Relaxed point defects in CHNS (P-1)

Each is one defect in a periodic cell, named by the atoms that it adds and removes. Nearby atoms may have rearranged, and its site needn't be the most stable one. Unless it was free, the lattice is the bulk crystal's, which may come from another functional.

C in place of one S atom (C25H24N24S23, charge -2), loosely relaxed in r2SCAN+rVV10:
96
Lattice="-4.8544 8.4145 -0.1324 -3.1176 -1.5448 -10.7536 -9.0882 -8.6993 -0.0824" pbc="T T T"
C -12.772 -5.693 -10.788
C -10.71 2.875 -10.772
C -12.185 -3.342 -10.665
C -5.322 -3.167 -10.696
N -10.362 4.046 -10.186
N -12.362 -4.585 -10.118
S -13.037 -7.139 -10.031
S -4.837 -1.828 -9.901
S -10.92 1.461 -9.937
S -11.744 -2.04 -9.779
N -14.664 -0.148 -9.795
N -9.376 -6.327 -9.587
N -7.734 0.013 -9.56
N -7.251 2.263 -9.592
H -14.728 -1.067 -9.35
H -10.198 4.04 -9.168
H -9.09 -5.483 -9.083
H -12.16 -4.676 -9.095
H -7.828 -0.886 -9.061
H -6.911 3.115 -9.121
C -9.418 -7.506 -8.917
C -7.308 1.102 -8.866
S -15.176 -3.439 -8.579
S -8.26 -3.177 -8.362
H -12.503 -6.892 -7.734
H -10.439 1.694 -7.628
S -13.849 0.757 -7.443
S -6.871 1.026 -7.27
S -11.438 -4.472 -7.027
S -9.359 4.185 -6.978
S -3.673 -0.831 -6.92
C -5.642 5.21 -6.904
C -7.832 -3.293 -6.753
H -14.173 -1.507 -6.824
S -10.604 -0.924 -6.793
N -12.268 -6.951 -6.735
H -7.127 -1.365 -6.574
N -10.173 1.677 -6.633
H -6.175 3.243 -6.581
H -8.56 -5.164 -6.456
N -14.239 -2.407 -6.322
C -11.665 -5.869 -6.117
N -7.262 -2.249 -6.079
C -3.224 0.515 -6.08
C -9.595 2.793 -6.117
N -5.775 4.081 -6.14
N -8.031 -4.407 -6.023
C -10.195 0.449 -6.01
C -13.864 -2.393 -4.998
N -11.281 -5.955 -4.838
C -6.887 -2.27 -4.751
N -2.855 0.485 -4.77
N -9.196 2.689 -4.812
C -5.388 3.964 -4.831
C -7.599 -4.593 -4.705
N -9.828 0.481 -4.687
H -8.314 -6.556 -4.493
H -8.791 3.533 -4.381
H -2.943 -0.413 -4.286
N -4.806 5.072 -4.307
C -11.45 -7.11 -4.177
N -6.959 -3.48 -4.159
S -13.44 -1.043 -4.178
H -9.888 -0.419 -4.174
C -7.78 -5.735 -4.033
S -6.398 -0.897 -3.983
C -9.306 1.56 -4.04
S -5.652 2.571 -3.978
S -8.099 5.69 -3.723
S -10.208 -2.581 -3.608
H -4.528 5.042 -3.316
H -6.709 -3.508 -3.154
H -7.438 -5.823 -3.025
S -1.976 1.43 -2.471
S -8.819 1.508 -2.464
C -7.701 5.645 -2.112
C -9.757 -2.767 -2.033
H -10.163 -4.783 -1.923
H -2.377 -0.753 -1.798
H -4.851 2.743 -1.812
H -8.076 3.629 -1.849
H -9.268 -0.802 -1.682
N -9.836 -3.976 -1.383
N -7.75 4.49 -1.378
N -9.325 -1.733 -1.258
N -2.467 -1.661 -1.291
S -12.227 0.073 -1.208
S -4.092 5.31 -1.014
N -6.778 -5.773 -0.905
S -6.168 -3.206 -0.942
S -5.419 0.205 -0.938
N -4.688 2.732 -0.793
C -11.787 1.458 -0.417
C -6.425 -4.696 -0.217
C -4.897 1.531 -0.155
C -4.313 3.889 -0.197

C in place of one S atom (C25H24N24S23, charge -1, atomic moments summing to 0.6 μB), loosely relaxed in r2SCAN+rVV10:
96
Lattice="-4.8544 8.4145 -0.1324 -3.1176 -1.5448 -10.7536 -9.0882 -8.6993 -0.0824" pbc="T T T"
C -12.775 -5.66 -10.767
C -10.666 2.903 -10.726
C -12.183 -3.313 -10.647
C -5.267 -3.145 -10.647
N -12.366 -4.553 -10.096
N -10.299 4.069 -10.135
S -13.049 -7.103 -10.007
S -10.879 1.497 -9.884
S -11.731 -2.02 -9.751
S -4.805 -1.8 -9.846
N -14.669 -0.173 -9.82
N -9.383 -6.352 -9.648
N -7.726 0.003 -9.618
N -7.252 2.255 -9.627
H -14.718 -1.087 -9.36
H -9.086 -5.501 -9.16
H -12.17 -4.647 -9.075
H -7.817 -0.898 -9.128
H -6.923 3.104 -9.146
H -10.129 4.061 -9.119
C -9.421 -7.517 -8.955
C -7.32 1.091 -8.908
S -15.223 -3.413 -8.587
S -8.251 -3.236 -8.409
H -12.533 -6.909 -7.673
H -10.396 1.733 -7.608
S -13.835 0.764 -7.485
S -6.907 1.007 -7.307
S -11.422 -4.479 -7.02
S -9.308 4.207 -6.947
C -5.654 5.225 -6.922
C -7.844 -3.358 -6.804
H -14.152 -1.502 -6.849
S -10.563 -0.885 -6.811
S -3.851 -0.809 -6.77
N -12.267 -6.957 -6.681
H -7.174 -1.415 -6.605
N -10.147 1.711 -6.607
H -6.189 3.258 -6.6
H -8.507 -5.27 -6.537
N -14.232 -2.398 -6.346
N -5.779 4.092 -6.163
C -11.631 -5.871 -6.1
N -8.034 -4.487 -6.079
N -7.298 -2.307 -6.12
C -9.572 2.825 -6.082
C -10.167 0.474 -5.998
C -3.303 0.536 -5.981
C -13.848 -2.386 -5.025
C -5.386 3.972 -4.855
N -11.194 -5.951 -4.838
C -7.659 -4.646 -4.751
C -6.933 -2.336 -4.793
N -9.194 2.717 -4.771
N -9.804 0.5 -4.673
N -2.912 0.531 -4.677
H -8.437 -6.588 -4.508
H -8.785 3.556 -4.335
N -4.807 5.083 -4.33
N -7.019 -3.552 -4.197
S -13.414 -1.036 -4.213
H -9.865 -0.407 -4.17
H -3.023 -0.352 -4.17
C -11.397 -7.078 -4.148
C -7.899 -5.774 -4.037
S -6.45 -0.982 -3.992
C -9.296 1.577 -4.014
S -5.65 2.584 -4.001
S -8.077 5.727 -3.664
S -10.208 -2.565 -3.588
H -4.527 5.051 -3.338
H -6.771 -3.588 -3.189
H -7.579 -5.849 -3.008
S -1.82 1.465 -2.459
S -8.8 1.51 -2.44
C -7.662 5.67 -2.061
C -9.762 -2.741 -2.011
H -10.173 -4.757 -1.899
H -4.827 2.756 -1.861
H -8.066 3.66 -1.794
H -9.244 -0.779 -1.67
H -2.296 -0.744 -1.749
N -9.847 -3.948 -1.36
N -7.73 4.517 -1.328
N -9.323 -1.706 -1.239
N -2.4 -1.643 -1.243
S -12.292 0.025 -1.208
S -6.193 -3.254 -1.023
S -5.312 0.188 -1.037
S -4.087 5.311 -1.047
N -6.844 -5.823 -0.937
N -4.662 2.733 -0.842
C -11.828 1.427 -0.425
C -6.464 -4.73 -0.272
C -4.85 1.523 -0.219
C -4.304 3.889 -0.231

C in place of one H atom (C25H23N24S24, charge +3), loosely relaxed in r2SCAN+rVV10:
96
Lattice="-4.8544 8.4145 -0.1324 -3.1176 -1.5448 -10.7536 -9.0882 -8.6993 -0.0824" pbc="T T T"
C -10.611 2.736 -10.673
C -12.799 -5.844 -10.556
C -12.6 -3.46 -10.509
C -5.196 -3.315 -10.503
N -10.133 3.855 -10.069
N -7.661 -0.167 -10.042
N -12.63 -4.629 -9.881
S -10.763 1.284 -9.891
N -7.143 2.072 -9.899
S -12.902 -7.266 -9.755
N -14.5 -0.142 -9.766
S -4.688 -1.999 -9.663
N -9.285 -6.307 -9.644
S -12.527 -1.95 -9.583
C -14.349 -1.614 -9.648
H -7.731 -1.1 -9.625
C -7.215 0.851 -9.256
H -6.821 2.854 -9.342
H -8.936 -5.427 -9.181
H -9.864 3.787 -9.074
C -9.199 -7.456 -8.914
H -12.438 -4.669 -8.841
S -8.201 -3.437 -8.616
S -15.452 -2.575 -8.578
S -6.745 0.699 -7.686
H -10.073 1.522 -7.72
H -12.574 -6.974 -7.473
S -13.476 0.87 -7.517
C -7.722 -3.414 -7.025
C -14.716 -2.833 -6.995
H -7.125 -1.443 -6.985
S -9.101 4.021 -6.976
S -11.501 -4.467 -6.86
S -10.41 -1.092 -6.873
H -13.677 -1.072 -6.822
N -9.888 1.501 -6.701
H -6.766 4.161 -6.655
H -8.245 -5.359 -6.611
N -12.264 -6.99 -6.494
S -3.822 -0.842 -6.52
N -7.21 -2.311 -6.426
N -13.922 -1.979 -6.371
N -6.002 4.747 -6.277
N -7.857 -4.505 -6.205
C -10.016 0.283 -6.078
C -9.387 2.618 -6.123
C -11.701 -5.871 -5.988
C -3.273 0.496 -5.764
C -6.93 -2.201 -5.084
C -13.595 -2.094 -5.008
C -5.536 4.401 -5.001
C -7.508 -4.548 -4.883
N -9.147 2.533 -4.781
N -11.269 -5.974 -4.693
N -9.758 0.319 -4.728
N -2.865 0.531 -4.451
N -6.972 -3.405 -4.402
N -4.812 5.384 -4.394
H -10.815 -5.154 -4.283
S -6.598 -0.8 -4.321
S -5.856 2.937 -4.343
H -8.791 3.376 -4.317
S -12.946 -0.846 -4.198
H -9.833 -0.573 -4.23
S -7.795 -5.912 -3.974
C -9.313 1.398 -4.033
C -11.375 -7.102 -3.914
H -3 -0.342 -3.919
S -10.122 -2.856 -3.46
H -6.751 -3.365 -3.403
H -4.545 5.233 -3.403
S -3.474 -2.63 -3.347
S -8.951 1.347 -2.413
S -1.745 1.534 -2.267
H -4.978 2.864 -2.131
H -7.183 -5.763 -1.87
C -9.79 -3 -1.871
C -7.807 5.636 -1.915
H -10.074 -5.036 -1.678
H -8.179 3.613 -1.731
H -9.412 -0.958 -1.567
H -2.45 -0.799 -1.506
S -5.398 0.23 -1.53
N -9.818 -4.172 -1.161
N -7.835 4.444 -1.237
S -4.038 5.321 -1.183
N -9.516 -1.872 -1.085
N -2.484 -1.721 -1.059
N -4.744 2.755 -1.136
S -6.394 -3.204 -1.014
N -6.942 -5.811 -0.84
S -12.074 -0.185 -0.628
C -4.886 1.482 -0.614
C -4.28 3.836 -0.467
C -11.786 1.473 -0.302
C -6.507 -4.626 -0.22

C in place of one H atom (C25H23N24S24, charge +2, atomic moments summing to 0.6 μB), loosely relaxed in r2SCAN+rVV10:
96
Lattice="-4.8544 8.4145 -0.1324 -3.1176 -1.5448 -10.7536 -9.0882 -8.6993 -0.0824" pbc="T T T"
C -10.618 2.731 -10.681
C -12.775 -5.827 -10.56
C -12.471 -3.432 -10.524
C -5.218 -3.316 -10.506
N -10.154 3.853 -10.072
N -7.664 -0.152 -10.021
N -12.559 -4.651 -9.908
S -10.783 1.282 -9.9
N -7.144 2.087 -9.887
S -12.894 -7.274 -9.769
S -4.736 -1.995 -9.663
N -14.602 -0.119 -9.722
N -9.32 -6.297 -9.638
S -12.494 -1.991 -9.637
C -14.455 -1.58 -9.605
H -7.743 -1.082 -9.599
H -6.801 2.868 -9.339
H -8.976 -5.42 -9.179
C -7.231 0.873 -9.235
H -9.893 3.788 -9.074
C -9.276 -7.435 -8.89
H -12.357 -4.695 -8.888
S -8.216 -3.401 -8.602
S -15.501 -2.585 -8.542
S -6.794 0.727 -7.656
H -10.111 1.53 -7.721
H -12.53 -6.958 -7.488
S -13.578 0.907 -7.479
C -7.733 -3.393 -7.014
C -14.712 -2.851 -7.005
S -9.113 4.028 -6.988
H -7.155 -1.417 -6.948
S -10.445 -1.073 -6.889
S -11.442 -4.466 -6.829
H -13.694 -1.077 -6.828
N -9.921 1.513 -6.704
H -6.737 4.132 -6.651
H -8.244 -5.345 -6.621
N -12.241 -6.981 -6.498
S -3.87 -0.817 -6.521
N -7.227 -2.293 -6.401
N -13.918 -1.991 -6.381
N -5.98 4.723 -6.275
N -7.852 -4.494 -6.208
C -10.039 0.29 -6.083
C -9.401 2.625 -6.135
C -11.665 -5.871 -5.976
C -3.285 0.509 -5.771
C -6.938 -2.201 -5.059
C -13.594 -2.1 -5.018
C -5.509 4.386 -5.005
C -7.491 -4.552 -4.889
N -9.14 2.533 -4.8
N -11.249 -5.989 -4.675
N -9.765 0.32 -4.736
N -2.872 0.525 -4.458
N -6.96 -3.412 -4.394
N -4.782 5.368 -4.405
H -10.8 -5.168 -4.253
S -6.611 -0.806 -4.283
S -5.831 2.925 -4.332
H -8.773 3.372 -4.337
S -12.984 -0.844 -4.195
H -9.839 -0.576 -4.239
S -7.751 -5.933 -4.003
C -9.308 1.4 -4.045
C -11.368 -7.122 -3.91
H -3.014 -0.351 -3.936
S -10.124 -2.908 -3.49
H -6.747 -3.383 -3.391
S -3.439 -2.642 -3.368
H -4.511 5.224 -3.415
S -8.94 1.36 -2.431
S -1.738 1.489 -2.264
H -4.966 2.866 -2.121
H -7.15 -5.772 -1.867
C -9.776 -3 -1.879
C -7.79 5.627 -1.93
H -10.076 -5.035 -1.675
H -8.166 3.605 -1.746
H -9.373 -0.993 -1.627
H -2.447 -0.805 -1.518
S -5.368 0.23 -1.512
N -7.819 4.435 -1.252
N -9.807 -4.177 -1.171
S -4.05 5.328 -1.175
N -9.474 -1.891 -1.138
N -2.484 -1.727 -1.069
N -4.734 2.759 -1.125
S -6.343 -3.212 -1.03
N -6.929 -5.808 -0.839
S -12.099 -0.177 -0.575
C -4.871 1.49 -0.598
C -4.279 3.846 -0.456
C -11.846 1.487 -0.274
C -6.502 -4.628 -0.228

H in place of one S atom (C24H25N24S23, charge +1), loosely relaxed in r2SCAN+rVV10:
96
Lattice="-4.8544 8.4145 -0.1324 -3.1176 -1.5448 -10.7536 -9.0882 -8.6993 -0.0824" pbc="T T T"
C -12.721 -5.637 -10.658
C -12.172 -3.271 -10.679
C -10.61 2.938 -10.662
C -5.123 -3.135 -10.583
N -12.306 -4.491 -10.061
N -10.162 4.078 -10.079
S -11.74 -1.923 -9.867
S -12.94 -7.053 -9.83
S -4.582 -1.809 -9.796
N -14.775 -0.307 -9.842
S -10.861 1.53 -9.829
N -9.318 -6.49 -9.736
N -7.724 -0.067 -9.717
N -7.207 2.176 -9.719
H -8.951 -5.648 -9.262
H -14.888 -1.217 -9.347
H -7.806 -0.97 -9.239
H -6.862 3.014 -9.236
H -9.956 4.055 -9.066
C -9.392 -7.643 -8.997
H -12.107 -4.519 -9.046
C -7.28 1.006 -9.005
S -15.22 -3.449 -8.635
S -8.239 -3.359 -8.543
H -10.294 1.788 -7.654
H -12.364 -6.806 -7.623
S -13.733 0.641 -7.583
S -6.828 0.902 -7.415
C -5.676 5.182 -6.957
S -11.342 -4.316 -6.896
C -7.805 -3.42 -6.949
S -10.636 -0.822 -6.87
S -9.237 4.256 -6.902
H -14.199 -1.553 -6.85
H -7.26 -1.441 -6.751
S -3.514 -0.723 -6.764
H -8.303 -5.395 -6.657
N -10.042 1.739 -6.651
H -6.182 3.199 -6.674
N -12.112 -6.843 -6.623
N -14.283 -2.447 -6.354
N -7.339 -2.341 -6.26
N -7.917 -4.568 -6.201
N -5.793 4.035 -6.221
C -11.586 -5.723 -6.062
C -10.124 0.502 -6.062
C -9.481 2.841 -6.087
C -3.096 0.622 -5.938
C -13.933 -2.435 -5.023
C -7.563 -4.686 -4.885
C -6.978 -2.332 -4.933
C -5.444 3.915 -4.898
N -9.127 2.698 -4.768
N -11.249 -5.847 -4.738
N -9.732 0.48 -4.743
N -2.767 0.634 -4.602
H -10.868 -5.013 -4.278
N -7.023 -3.574 -4.334
H -9.808 -0.426 -4.267
H -8.74 3.527 -4.301
N -4.907 5.034 -4.338
S -13.503 -1.069 -4.229
S -7.808 -6.102 -4.06
S -6.55 -0.993 -4.104
H -2.856 -0.264 -4.111
S -5.679 2.508 -4.069
C -11.376 -6.992 -3.998
C -9.258 1.547 -4.042
S -10.214 -2.749 -3.571
S -3.294 -2.592 -3.432
H -6.771 -3.609 -3.338
H -4.66 4.998 -3.334
S -8.848 1.453 -2.437
S -1.865 1.633 -2.314
C -9.766 -2.837 -1.98
C -7.659 5.734 -1.985
H -7.167 -5.934 -1.939
H -4.954 2.737 -1.927
H -9.199 -0.862 -1.776
H -10.203 -4.838 -1.719
H -2.263 -0.702 -1.651
H -8.064 3.727 -1.726
N -9.837 -3.997 -1.252
N -9.327 -1.752 -1.276
N -7.724 4.573 -1.256
N -2.335 -1.603 -1.163
S -6.215 -3.422 -1.141
S -5.372 0.149 -1.131
S -4.073 5.255 -1.134
N -6.943 -5.976 -0.914
H -12.382 0.443 -0.868
N -4.755 2.702 -0.913
C -11.976 1.318 -0.367
C -6.453 -4.813 -0.321
C -4.903 1.476 -0.307
C -4.318 3.836 -0.311

H in place of one C atom (C23H25N24S24, charge -1), loosely relaxed in r2SCAN+rVV10:
96
Lattice="-4.8544 8.4145 -0.1324 -3.1176 -1.5448 -10.7536 -9.0882 -8.6993 -0.0824" pbc="T T T"
C -12.688 -5.469 -10.571
C -12.101 -3.115 -10.535
C -5.105 -3.016 -10.471
C -10.552 3.044 -10.543
N -12.226 -4.353 -9.954
N -10.083 4.182 -9.975
N -14.79 -0.323 -9.936
N -7.215 2.06 -9.871
S -12.926 -6.903 -9.774
N -7.779 -0.184 -9.835
N -9.374 -6.513 -9.695
S -11.666 -1.798 -9.672
S -4.642 -1.667 -9.679
S -10.778 1.631 -9.709
H -14.873 -1.248 -9.499
H -6.849 2.895 -9.399
H -7.867 -1.08 -9.334
H -9.026 -5.676 -9.196
C -7.308 0.898 -9.144
C -9.47 -7.71 -9.042
H -9.876 4.169 -8.963
H -11.999 -4.415 -8.947
S -15.254 -3.562 -8.78
S -8.324 -3.412 -8.645
H -12.341 -6.697 -7.559
S -13.875 0.497 -7.596
S -6.855 0.798 -7.565
H -10.045 1.876 -7.516
H -7.598 -5.754 -7.446
C -7.87 -3.807 -7.064
C -5.706 5.053 -7.111
H -14.292 -1.653 -7.002
S -11.262 -4.243 -6.813
H -6.144 3.049 -6.847
S -9.109 4.381 -6.77
N -7.481 -5.035 -6.739
S -10.515 -0.681 -6.685
S -3.564 -0.61 -6.712
N -12.089 -6.749 -6.559
N -14.355 -2.558 -6.505
H -8.097 -1.912 -6.47
N -9.851 1.855 -6.504
N -5.774 3.893 -6.386
N -7.861 -2.831 -6.104
C -11.505 -5.654 -5.997
C -10.019 0.65 -5.874
C -3.086 0.712 -5.888
C -9.378 2.992 -5.929
H -7.595 -5.367 -5.758
C -14.017 -2.543 -5.174
C -5.476 3.788 -5.052
C -7.273 -2.74 -4.837
N -11.122 -5.814 -4.691
N -2.741 0.693 -4.556
N -9.139 2.892 -4.583
N -9.733 0.667 -4.532
N -4.994 4.925 -4.482
S -13.596 -1.187 -4.365
H -10.536 -5.075 -4.28
S -6.765 -1.222 -4.325
S -5.704 2.38 -4.218
H -2.863 -0.202 -4.069
H -8.799 3.741 -4.112
C -11.288 -6.959 -3.957
N -7.111 -3.808 -4.048
H -9.819 -0.235 -4.039
C -9.254 1.744 -3.853
S -8.011 -5.271 -3.832
H -4.759 4.896 -3.476
S -10.324 -2.446 -3.385
S -3.271 -2.499 -3.309
H -6.633 -3.55 -3.174
S -10.837 -7.057 -2.369
S -8.804 1.664 -2.26
H -5.027 2.604 -2.053
H -7.211 -5.759 -1.952
C -7.635 5.837 -1.864
C -9.788 -2.59 -1.838
H -10.165 -4.607 -1.656
H -9.207 -0.629 -1.582
H -2.217 -0.603 -1.558
H -8.098 3.843 -1.578
S -12.403 -0.018 -1.417
S -5.4 0.032 -1.271
S -4.147 5.128 -1.276
N -9.844 -3.779 -1.148
N -9.281 -1.544 -1.12
N -2.302 -1.499 -1.056
N -7.716 4.686 -1.126
S -6.214 -3.33 -1.009
N -4.821 2.577 -1.042
N -6.948 -5.883 -0.937
C -11.955 1.284 -0.529
C -4.368 3.709 -0.452
C -4.95 1.353 -0.426
C -6.488 -4.786 -0.282
